Relaxed structures: I41/amd Mg2NF(001) on F-43m InP(100)

2 cells of Mg2NF(001) on 2 of InP(100), with [1-10] along [001]; the film is strained by +0.1% and +0.1% in the plane and −0.1% along its normal. The learned potential PET-MAD placed the film on the substrate, for up to three pairs of terminations. DFT then relaxed up to 6 Å on each side of the interface, with the rest of the substrate held and the rest of the film rigid, and the same atoms of each slab alone.

The interface (16 F, 16 In, 32 Mg, 16 N and 16 P atoms), relaxed in r2SCAN+rVV10:
96
Lattice="4.162 4.162 0 -4.162 4.162 0 0 0 56" pbc="T T F"
In -0.001 0.005 7.117
P 0.001 2.387 7.324
P 0.001 5.946 7.322
In -2.08 6.242 8.877
In 2.078 6.242 8.878
P -2.088 4.161 10.365
P 2.088 4.16 10.366
In 0 0 11.829
In 0 4.162 11.829
P 0 2.081 13.3
P 0 6.243 13.3
In -2.081 2.081 14.772
In 2.081 2.081 14.772
P -2.081 4.162 16.244
P 2.081 4.162 16.244
In 0 0 17.715
In 0 4.162 17.715
P 0 2.081 19.186
P 0 6.243 19.186
In -2.081 2.081 20.658
In 2.081 2.081 20.658
P -2.081 4.162 22.13
P 2.081 4.162 22.13
In 0 0 23.601
In 0 4.162 23.601
P 0 2.089 25.067
P 0 6.235 25.067
In -2.08 6.242 26.54
In 2.081 6.242 26.541
P -2.348 4.161 28.038
P 2.348 4.161 28.038
In 0 4.157 28.767
Mg -2.233 4.156 30.683
Mg 2.237 4.157 30.682
N 0.002 4.156 30.994
F -2.079 6.238 31.093
F 2.083 6.238 31.093
N 0.002 8.319 31.279
Mg 0.002 2.047 31.496
Mg 0.002 6.266 31.497
Mg 0.002 4.157 33.286
Mg 0.003 8.319 33.316
N 0.003 2.107 33.633
N 0.003 6.206 33.633
F -2.077 4.157 33.703
F 2.083 4.157 33.704
Mg -2.078 6.238 34.009
Mg 2.084 6.237 34.009
Mg 0.003 2.076 35.77
Mg 0.003 6.238 35.77
F 0.003 4.157 36.139
N -2.078 6.238 36.139
N 2.084 6.238 36.139
F 0.003 8.319 36.139
Mg -2.078 4.157 36.507
Mg 2.084 4.157 36.507
Mg -2.078 6.238 38.266
Mg 2.084 6.238 38.266
F 0.003 2.076 38.634
N -2.078 4.157 38.634
N 2.084 4.157 38.634
F 0.003 6.238 38.634
Mg 0.003 4.157 39.002
Mg 0.003 8.319 39.002
Mg -2.078 4.157 40.761
Mg 2.084 4.157 40.761
N 0.003 4.157 41.129
F -2.078 6.238 41.129
F 2.084 6.238 41.129
N 0.003 8.319 41.129
Mg 0.003 2.076 41.498
Mg 0.003 6.238 41.498
Mg 0.003 4.157 43.256
Mg 0.003 8.319 43.256
N 0.003 2.076 43.624
F -2.078 4.157 43.624
F 2.084 4.157 43.624
N 0.003 6.238 43.624
Mg -2.078 6.238 43.993
Mg 2.084 6.238 43.993
Mg 0.003 2.075 45.734
Mg 0.003 6.238 45.734
F 0.002 4.157 46.064
N -2.079 6.237 46.122
N 2.084 6.237 46.122
F 0.002 8.319 46.064
Mg -2.078 4.156 46.495
Mg 2.084 4.156 46.495
Mg -2.08 6.236 48.334
Mg 2.082 6.236 48.334
N -2.081 4.155 48.593
N 2.081 4.155 48.593
F 0 2.075 48.853
Mg 0 4.157 48.92
F 0 6.237 48.853
Mg 0 8.319 48.92

The strained slab of I41/amd Mg2NF(001) alone (16 F, 32 Mg and 16 N atoms), relaxed in r2SCAN+rVV10:
64
Lattice="4.162 4.162 0 -4.162 4.162 0 0 0 32" pbc="T T F"
Mg -2.078 4.155 6.972
Mg 2.084 4.155 6.972
F -2.078 6.236 7.067
F 2.084 6.236 7.067
N 0.003 4.155 7.275
N 0.003 8.318 7.275
Mg 0.003 2.075 7.555
Mg 0.003 6.237 7.555
Mg 0.004 4.156 9.385
Mg 0.004 8.318 9.385
N 0.004 2.075 9.748
N 0.004 6.237 9.748
F -2.077 4.156 9.767
F 2.085 4.156 9.767
Mg -2.077 6.237 10.135
Mg 2.085 6.237 10.135
Mg 0.005 2.075 11.889
Mg 0.005 6.237 11.889
F 0.005 4.156 12.258
N -2.076 6.237 12.258
N 2.086 6.237 12.258
F 0.005 8.318 12.258
Mg -2.076 4.156 12.626
Mg 2.086 4.156 12.626
Mg -2.076 6.237 14.384
Mg 2.086 6.237 14.384
F 0.005 2.075 14.753
N -2.076 4.156 14.753
N 2.086 4.156 14.753
F 0.005 6.237 14.753
Mg 0.005 4.156 15.121
Mg 0.005 8.318 15.121
Mg -2.076 4.156 16.879
Mg 2.086 4.156 16.879
N 0.005 4.156 17.248
F -2.076 6.237 17.248
F 2.086 6.237 17.248
N 0.005 8.318 17.248
Mg 0.005 2.075 17.616
Mg 0.005 6.237 17.616
Mg 0.005 4.156 19.374
Mg 0.005 8.318 19.374
N 0.005 2.075 19.743
F -2.076 4.156 19.743
F 2.086 4.156 19.743
N 0.005 6.237 19.743
Mg -2.076 6.237 20.111
Mg 2.086 6.237 20.111
Mg 0.005 2.075 21.853
Mg 0.005 6.237 21.853
F 0.004 4.157 22.183
N -2.077 6.236 22.24
N 2.085 6.236 22.24
F 0.004 8.319 22.183
Mg -2.077 4.155 22.614
Mg 2.085 4.155 22.614
Mg -2.079 6.236 24.453
Mg 2.083 6.236 24.453
N -2.079 4.154 24.711
N 2.083 4.154 24.711
F 0.001 2.074 24.972
Mg 0.002 4.156 25.039
F 0.001 6.236 24.972
Mg 0.002 8.318 25.039

The interface (16 F, 16 In, 32 Mg, 16 N and 16 P atoms), relaxed in r2SCAN+rVV10:
96
Lattice="4.162 4.162 0 -4.162 4.162 0 0 0 57.6" pbc="T T F"
P 0.004 6.188 7.128
In -1.606 6.25 8.95
In 1.603 6.253 8.96
P -2.086 4.17 10.361
P 2.081 4.167 10.358
In -0.003 0.025 11.857
In -0.002 4.137 11.852
P 0 2.081 13.321
P 0 6.243 13.321
In -2.081 2.081 14.793
In 2.081 2.081 14.793
P -2.081 4.162 16.264
P 2.081 4.162 16.264
In 0 0 17.735
In 0 4.162 17.735
P 0 2.081 19.207
P 0 6.243 19.207
In -2.081 2.081 20.679
In 2.081 2.081 20.679
P -2.081 4.162 22.15
P 2.081 4.162 22.15
In 0 0 23.622
In 0 4.162 23.622
P 0 2.081 25.093
P 0 6.243 25.093
In -2.053 2.081 26.573
In 2.053 2.081 26.576
P -2.085 4.161 28.048
P 2.077 4.164 28.048
In -0.004 4.569 29.511
In -0.003 7.919 29.511
P 0.121 2.083 30.893
Mg -1.816 6.245 32.121
Mg 2.057 6.245 32.168
F -1.979 4.177 32.617
F 2.182 4.152 32.617
N 0.077 2.083 32.721
N 0.115 6.245 32.794
Mg -4.056 4.134 33.065
Mg 0.106 4.194 33.065
Mg 0.103 2.083 34.868
Mg 0.104 6.245 34.874
N 0.104 4.144 35.203
N -4.058 4.185 35.203
F -1.978 2.083 35.307
F -1.976 6.245 35.302
Mg -1.977 4.165 35.584
Mg 2.185 4.164 35.584
Mg -4.058 4.164 37.344
Mg 0.104 4.164 37.344
F 0.104 2.083 37.712
N -1.977 4.164 37.712
N 2.185 4.164 37.712
F 0.104 6.245 37.712
Mg -1.977 2.083 38.081
Mg -1.977 6.245 38.081
Mg -1.977 4.164 39.839
Mg 2.185 4.164 39.839
N -1.977 2.083 40.208
F -4.058 4.164 40.208
F 0.104 4.164 40.208
N -1.977 6.245 40.208
Mg 0.104 2.083 40.576
Mg 0.104 6.245 40.576
Mg -1.977 2.083 42.334
Mg -1.977 6.245 42.334
N 0.104 2.083 42.703
F -1.977 4.164 42.703
F 2.185 4.164 42.703
N 0.104 6.245 42.703
Mg -4.058 4.164 43.071
Mg 0.104 4.164 43.071
Mg 0.104 2.083 44.829
Mg 0.104 6.245 44.829
F -1.977 2.083 45.198
N -4.058 4.164 45.198
N 0.104 4.164 45.198
F -1.977 6.245 45.198
Mg -1.977 4.164 45.566
Mg 2.185 4.164 45.566
Mg -4.058 4.164 47.308
Mg 0.104 4.164 47.308
F 0.103 2.084 47.638
F 0.103 6.246 47.638
N -1.977 4.163 47.695
N 2.185 4.163 47.695
Mg -1.977 2.083 48.069
Mg -1.977 6.245 48.069
Mg -1.979 4.163 49.907
Mg 2.183 4.163 49.907
N -1.98 2.081 50.166
N -1.98 6.243 50.166
F -4.061 4.163 50.427
F 0.101 4.163 50.427
Mg 0.101 2.083 50.494
Mg 0.101 6.245 50.494
